Relaxed structures: P21/c Co2Al9(001) on Pm-3m LaPd3(110)

2 cells of Co2Al9(001) on 3 of LaPd3(110), with [100] along [1-10]; the film is strained by +1.0% and −3.4% in the plane and +0.8% along its normal. The learned potential PET-MAD placed the film on the substrate, for up to three pairs of terminations. DFT then relaxed up to 6 Å on each side of the interface, with the rest of the substrate held and the rest of the film rigid, and the same atoms of each slab alone.

The interface (54 Al, 12 Co, 12 La and 36 Pd atoms), relaxed in r2SCAN+rVV10:
114
Lattice="0 5.9167 0 -12.5512 0 0 0 0 38.4" pbc="T T F"
La -12.546 0.014 7.612
La -8.363 0.014 7.612
La -4.179 0.014 7.612
Pd -12.55 2.962 7.836
Pd -8.366 2.962 7.836
Pd -4.182 2.962 7.836
Pd -10.457 1.433 9.039
Pd -6.273 1.433 9.039
Pd -2.089 1.433 9.039
Pd -10.455 4.492 9.04
Pd -6.271 4.492 9.04
Pd -2.088 4.492 9.04
Pd -12.547 0.005 10.518
Pd -8.364 0.005 10.518
Pd -4.18 0.005 10.518
La -8.37 2.961 10.634
La -4.186 2.961 10.634
La -0.003 2.961 10.634
Pd -10.459 1.474 12.071
Pd -6.275 1.474 12.071
Pd -2.091 1.474 12.071
Pd -10.461 4.446 12.067
Pd -6.277 4.446 12.067
Pd -2.093 4.446 12.067
La -4.19 0.005 13.512
Pd -8.376 2.952 13.548
Pd -4.204 2.962 13.54
Pd -12.528 2.965 13.559
La -12.542 5.916 13.556
La -8.375 5.909 13.585
Pd -6.283 1.45 15.042
Pd -10.458 1.48 15.042
Pd -2.093 1.495 14.968
Pd -6.302 4.427 15.032
Pd -2.093 4.443 14.966
Pd -10.443 4.452 15.082
La -8.365 2.88 16.446
Pd -4.259 0.01 16.48
La -4.201 3.002 16.458
La -0.004 2.975 16.497
Pd -12.468 0.042 16.577
Pd -8.334 5.834 16.777
Pd -2.152 1.631 17.788
Pd -2.118 4.846 17.76
Pd -10.427 1.406 17.973
Pd -6.306 4.23 17.978
Pd -6.081 1.195 18.115
Pd -10.556 4.472 18.101
Al -3.786 0.258 19.167
Al -8.196 1.274 19.338
Al -0.248 4.934 19.356
Al -8.5 4.033 19.536
Al -2.725 3.532 19.659
Al -1.049 1.562 19.911
Al -10.431 0.123 20.022
Al -5.391 2.695 20.039
Al -11.165 2.795 20.015
Al -6.247 5.443 20.012
Co -2 5.559 21
Co -8.294 5.688 21.253
Al -3.201 1.673 21.586
Al -4.183 4.776 21.657
Al -9.224 1.846 21.784
Al -0.95 3.54 21.822
Al -12.394 0.426 21.938
Al -7.259 3.681 22.015
Al -10.225 4.567 22.009
Al -6.348 0.822 22.148
Co -11.378 2.608 22.555
Co -5.151 2.74 22.578
Al -1.969 5.665 23.51
Al -8.22 5.688 23.692
Al -3.171 3.304 23.907
Al -10.681 0.929 23.986
Al -4.367 1.004 23.994
Al -5.578 4.598 24.045
Al -9.417 3.21 24.082
Al -11.912 4.499 24.056
Al -0.565 2.142 24.279
Al -6.793 2.226 24.403
Co -9.915 5.175 25.409
Co -3.639 5.175 25.409
Al -8.812 1.293 25.941
Al -2.536 1.293 25.941
Al -7.739 4.323 25.954
Al -1.464 4.323 25.954
Al -11.94 0.231 26.305
Al -5.664 0.231 26.305
Al -10.886 3.144 26.269
Al -4.611 3.144 26.269
Co -6.781 2.274 26.819
Co -0.505 2.274 26.819
Al -9.965 5.248 27.868
Al -3.689 5.248 27.868
Al -8.706 2.917 28.132
Al -2.431 2.917 28.132
Al -7.536 0.565 28.221
Al -1.26 0.565 28.221
Al -12.533 4.184 28.256
Al -6.258 4.184 28.256
Al -11.333 1.758 28.574
Al -5.057 1.758 28.574
Co -8.238 4.781 29.622
Co -1.962 4.781 29.622
Al -9.63 0.575 30.414
Al -3.355 0.575 30.414
Al -10.12 3.61 30.404
Al -3.845 3.61 30.404
Al -7.08 3.041 30.65
Al -0.804 3.041 30.65
Al -6.525 0.034 30.72
Al -0.249 0.034 30.72
Co -11.461 1.841 30.871
Co -5.185 1.841 30.871

The strained slab of P21/c Co2Al9(001) alone (54 Al and 12 Co atoms), relaxed in r2SCAN+rVV10:
66
Lattice="0 5.9167 0 -12.5512 0 0 0 0 25.6" pbc="T T F"
Al -10.161 0.275 7.124
Al -3.885 0.275 7.123
Al -7.59 1.54 7.261
Al -1.315 1.539 7.261
Al -8.921 3.688 7.258
Al -2.645 3.688 7.258
Al -12.493 5.009 7.403
Al -6.218 5.009 7.403
Al -11.42 2.594 7.776
Al -5.144 2.594 7.776
Co -8.261 5.579 8.56
Co -1.985 5.579 8.56
Al -9.328 1.71 9.324
Al -3.052 1.71 9.324
Al -10.426 4.724 9.376
Al -4.15 4.724 9.376
Al -7.287 3.54 9.521
Al -1.011 3.54 9.521
Al -12.488 0.647 9.576
Al -6.212 0.647 9.576
Co -11.403 2.669 10.215
Co -5.128 2.669 10.215
Al -8.235 5.652 11.147
Al -1.96 5.652 11.147
Al -10.655 0.952 11.585
Al -4.379 0.952 11.585
Al -9.441 3.266 11.564
Al -3.165 3.266 11.564
Al -11.897 4.551 11.627
Al -5.621 4.551 11.627
Al -6.819 2.151 11.92
Al -0.544 2.151 11.92
Co -9.914 5.163 12.984
Co -3.639 5.163 12.984
Al -8.811 1.281 13.516
Al -2.536 1.281 13.516
Al -7.739 4.311 13.529
Al -1.463 4.311 13.529
Al -10.886 3.132 13.844
Al -4.61 3.132 13.844
Al -11.939 0.219 13.881
Al -5.664 0.219 13.881
Co -6.78 2.262 14.395
Co -0.504 2.262 14.395
Al -9.964 5.236 15.443
Al -3.688 5.236 15.443
Al -8.706 2.905 15.708
Al -2.43 2.905 15.708
Al -7.535 0.552 15.797
Al -1.259 0.552 15.797
Al -12.533 4.172 15.832
Al -6.257 4.172 15.832
Al -11.332 1.746 16.15
Al -5.057 1.746 16.15
Co -8.237 4.769 17.198
Co -1.962 4.769 17.198
Al -9.63 0.563 17.989
Al -3.354 0.563 17.989
Al -10.12 3.598 17.98
Al -3.844 3.598 17.98
Al -7.079 3.029 18.225
Al -0.803 3.029 18.225
Al -6.524 0.022 18.296
Al -0.249 0.022 18.296
Co -11.46 1.829 18.447
Co -5.184 1.829 18.447

The interface (54 Al, 12 Co, 12 La and 36 Pd atoms), relaxed in r2SCAN+rVV10:
114
Lattice="0 5.9167 0 -12.5512 0 0 0 0 38.4" pbc="T T F"
La -12.546 0.014 7.668
La -8.363 0.014 7.668
La -4.179 0.014 7.668
Pd -12.55 2.962 7.893
Pd -8.366 2.962 7.893
Pd -4.182 2.962 7.893
Pd -10.457 1.433 9.095
Pd -6.273 1.433 9.095
Pd -2.089 1.433 9.095
Pd -10.455 4.492 9.096
Pd -6.271 4.492 9.096
Pd -2.088 4.492 9.096
Pd -12.547 0.005 10.575
Pd -8.364 0.005 10.575
Pd -4.18 0.005 10.575
La -8.37 2.961 10.69
La -4.186 2.961 10.69
La -0.003 2.961 10.69
Pd -10.459 1.474 12.127
Pd -6.275 1.474 12.127
Pd -2.091 1.474 12.127
Pd -10.461 4.446 12.124
Pd -6.277 4.446 12.124
Pd -2.093 4.446 12.124
La -12.493 5.905 13.527
La -4.245 5.896 13.521
Pd -12.545 2.949 13.638
Pd -4.202 2.933 13.637
Pd -8.364 2.922 13.659
La -8.369 5.886 13.723
Pd -2.081 1.424 14.997
Pd -2.103 4.434 15.013
Pd -10.444 1.528 15.121
Pd -6.31 4.31 15.114
Pd -10.425 4.357 15.1
Pd -6.3 1.456 15.164
Pd -12.34 5.896 16.332
Pd -4.365 5.784 16.359
La -3.966 2.801 16.585
La -0.236 2.987 16.614
La -8.397 2.852 16.715
Pd -8.311 5.825 16.955
Pd -2.029 5.864 17.506
Pd -10.841 1.457 18.046
Pd -5.999 4.302 18.014
Pd -10.632 4.591 18.005
Pd -6.081 1.243 18.149
Al -4.037 5.856 18.903
Co -8.183 4.325 19.34
Al -0.124 5.831 19.3
Al -9.446 0.224 19.686
Al -4.249 3.249 19.719
Co -2.139 4.409 19.687
Al -0.243 2.918 19.844
Al -9.987 3.058 19.79
Pd -2.293 1.453 19.893
Al -6.99 2.487 20.078
Al -6.414 5.531 20.189
Co -11.213 1.366 20.756
Co -5.017 1.358 20.789
Al -3.736 5.404 21.552
Al -8.201 4.376 21.753
Al -1.45 4.256 21.93
Al -9.197 1.884 22.135
Al -3.135 2.088 22.098
Al -0.567 0.945 22.213
Al -5.475 3.373 22.224
Al -10.667 5.631 22.242
Al -11.599 3.097 22.308
Al -6.534 0.879 22.559
Co -9.768 3.873 23.576
Co -3.465 3.925 23.558
Al -2.357 0.023 24.016
Al -1.366 2.892 24.136
Al -7.582 3.015 24.113
Al -8.609 5.898 24.05
Al -4.464 1.869 24.417
Al -5.441 4.898 24.423
Al -10.68 1.776 24.458
Al -11.84 4.794 24.461
Co -6.597 0.944 24.988
Co -0.322 0.944 24.988
Al -9.78 3.968 26.037
Al -3.504 3.968 26.037
Al -8.595 1.563 26.324
Al -2.319 1.563 26.324
Al -12.393 2.837 26.401
Al -6.117 2.837 26.401
Al -7.347 5.161 26.385
Al -1.072 5.161 26.385
Al -11.191 0.441 26.799
Al -4.915 0.441 26.799
Co -8.09 3.435 27.744
Co -1.814 3.435 27.744
Al -10.247 2.558 28.414
Al -3.971 2.558 28.414
Al -9.196 5.45 28.372
Al -2.92 5.45 28.372
Al -7.119 1.388 28.575
Al -0.844 1.388 28.575
Al -12.292 4.376 28.633
Al -6.016 4.376 28.633
Co -11.241 0.512 29.337
Co -4.965 0.512 29.337
Al -8.111 3.517 30.176
Al -1.836 3.517 30.176
Al -9.242 1.099 30.564
Al -2.966 1.099 30.564
Al -11.872 2.389 30.67
Al -5.597 2.389 30.67
Al -10.535 4.578 30.679
Al -4.259 4.578 30.679
Al -6.838 5.838 30.813
Al -0.562 5.838 30.813

The strained slab of P21/c Co2Al9(001) alone (54 Al and 12 Co atoms), relaxed in r2SCAN+rVV10:
66
Lattice="0 5.9167 0 -12.5512 0 0 0 0 25.6" pbc="T T F"
Co -8.153 4.141 7.108
Co -1.875 4.139 7.103
Al -9.942 2.775 7.203
Al -3.656 2.764 7.196
Al -9.65 5.804 7.244
Al -3.382 5.792 7.244
Al -0.448 2.446 7.53
Al -6.717 2.453 7.524
Al -6.403 5.52 7.528
Al -0.118 5.51 7.539
Co -11.207 1.215 8.36
Co -4.931 1.214 8.356
Al -8.036 4.243 9.407
Al -1.766 4.247 9.405
Al -9.234 1.85 9.713
Al -2.955 1.848 9.713
Al -11.646 3.095 9.856
Al -5.366 3.091 9.855
Al -10.518 5.512 9.872
Al -4.248 5.517 9.878
Al -6.674 0.794 10.113
Al -0.394 0.792 10.116
Co -9.747 3.748 11.2
Co -3.473 3.749 11.199
Al -7.582 2.842 11.735
Al -1.306 2.844 11.735
Al -8.6 5.77 11.701
Al -2.324 5.771 11.701
Al -10.701 1.676 12.036
Al -4.423 1.677 12.038
Al -11.803 4.681 12.089
Al -5.53 4.679 12.089
Co -6.592 0.814 12.618
Co -0.316 0.814 12.618
Al -9.774 3.837 13.667
Al -3.498 3.837 13.667
Al -8.589 1.432 13.954
Al -2.314 1.432 13.954
Al -12.387 2.706 14.032
Al -6.112 2.706 14.032
Al -7.341 5.03 14.015
Al -1.066 5.03 14.015
Al -11.185 0.31 14.43
Al -4.91 0.31 14.43
Co -8.084 3.304 15.374
Co -1.809 3.304 15.374
Al -10.242 2.427 16.044
Al -3.966 2.427 16.044
Al -9.19 5.319 16.002
Al -2.914 5.319 16.002
Al -7.114 1.257 16.206
Al -0.838 1.257 16.206
Al -12.286 4.245 16.263
Al -6.011 4.245 16.263
Co -11.235 0.382 16.968
Co -4.959 0.382 16.968
Al -8.106 3.386 17.806
Al -1.83 3.386 17.806
Al -9.236 0.969 18.194
Al -2.961 0.969 18.194
Al -11.867 2.258 18.301
Al -5.591 2.258 18.301
Al -10.529 4.447 18.31
Al -4.253 4.447 18.31
Al -6.832 5.707 18.444
Al -0.557 5.707 18.444

The interface (54 Al, 12 Co, 12 La and 36 Pd atoms), relaxed in r2SCAN+rVV10:
114
Lattice="0 5.9167 0 -12.5512 0 0 0 0 38.4" pbc="T T F"
Pd -10.461 0.977 7.27
Pd -6.277 0.977 7.27
Pd -2.094 0.977 7.27
La -12.546 2.943 8.186
La -8.363 2.943 8.186
La -4.179 2.943 8.186
Pd -8.368 5.822 8.543
Pd -4.184 5.822 8.543
Pd 0 5.822 8.543
Pd -10.458 4.38 9.802
Pd -6.275 4.38 9.802
Pd -2.091 4.38 9.802
Pd -10.457 1.546 9.906
Pd -6.274 1.546 9.906
Pd -2.09 1.546 9.906
Pd -12.549 2.982 11.264
Pd -8.365 2.982 11.264
Pd -4.182 2.982 11.264
La -8.367 5.916 11.35
La -4.183 5.916 11.35
La 0 5.916 11.35
Pd -10.459 1.479 12.795
Pd -6.276 1.479 12.795
Pd -2.092 1.479 12.795
Pd -10.459 4.438 12.795
Pd -6.276 4.438 12.795
Pd -2.092 4.438 12.795
La -4.187 2.971 14.166
Pd -12.535 0.032 14.284
Pd -4.223 0.03 14.254
La -8.377 2.92 14.281
La -12.544 2.947 14.365
Pd -8.321 5.901 14.352
Pd -10.464 4.547 15.572
Pd -2.064 1.486 15.662
Pd -6.235 4.449 15.736
Pd -2.103 4.581 15.683
Pd -6.429 1.536 15.826
Pd -10.306 1.477 15.893
Pd -3.959 3.096 17.014
La -4.335 0.339 17.123
La -12.53 5.828 17.213
La -8.43 5.252 17.399
Pd -11.075 3.211 17.927
Pd -8.073 2.151 18.174
Pd -1.467 2.316 18.284
Pd -5.919 3.822 18.596
Pd -2.52 4.729 18.64
Al -3.707 2.779 19.652
Al -6.149 1.613 19.796
Al -12.124 1.806 19.812
Al -9.73 2.961 19.929
Al -10.979 5.234 20.034
Al -2.11 0.721 20.107
Al -8.559 0.678 20.241
Al -4.631 5.239 20.152
Al -1.043 4.09 20.487
Al -7.389 4.22 20.54
Co -4.219 1.234 21.422
Co -10.472 1.23 21.531
Al -11.528 3.288 22.044
Al -5.243 3.284 22.021
Al -0.11 0.35 22.065
Al -6.37 0.409 22.162
Al -2.208 2.232 22.32
Al -9.49 5.095 22.335
Al -8.456 2.26 22.376
Al -3.172 5.148 22.353
Co -1.06 4.212 22.936
Co -7.312 4.248 22.952
Al -4.161 1.31 23.936
Al -10.438 1.311 23.963
Al -6.581 2.526 24.337
Al -0.313 2.506 24.316
Al -11.661 4.844 24.308
Al -5.366 4.838 24.327
Al -7.809 0.21 24.404
Al -1.522 0.195 24.391
Al -9.007 3.745 24.713
Al -2.739 3.726 24.698
Co -12.116 0.829 25.758
Co -5.841 0.829 25.758
Al -11.013 2.864 26.29
Al -4.738 2.864 26.29
Al -9.941 5.893 26.303
Al -3.665 5.893 26.303
Al -6.812 4.714 26.618
Al -0.536 4.714 26.618
Al -7.866 1.801 26.655
Al -1.59 1.801 26.655
Co -8.982 3.845 27.168
Co -2.706 3.845 27.168
Al -12.166 0.902 28.217
Al -5.89 0.902 28.217
Al -10.908 4.488 28.481
Al -4.632 4.488 28.481
Al -9.737 2.135 28.57
Al -3.461 2.135 28.57
Al -8.459 5.755 28.605
Al -2.183 5.755 28.605
Al -7.259 3.329 28.923
Al -0.983 3.329 28.923
Co -10.439 0.435 29.972
Co -4.163 0.435 29.972
Al -11.832 2.146 30.763
Al -5.556 2.146 30.763
Al -12.322 5.18 30.753
Al -6.046 5.18 30.753
Al -9.281 4.611 30.999
Al -3.005 4.611 30.999
Al -8.726 1.605 31.069
Al -2.45 1.605 31.069
Co -7.386 3.411 31.221
Co -1.111 3.411 31.221
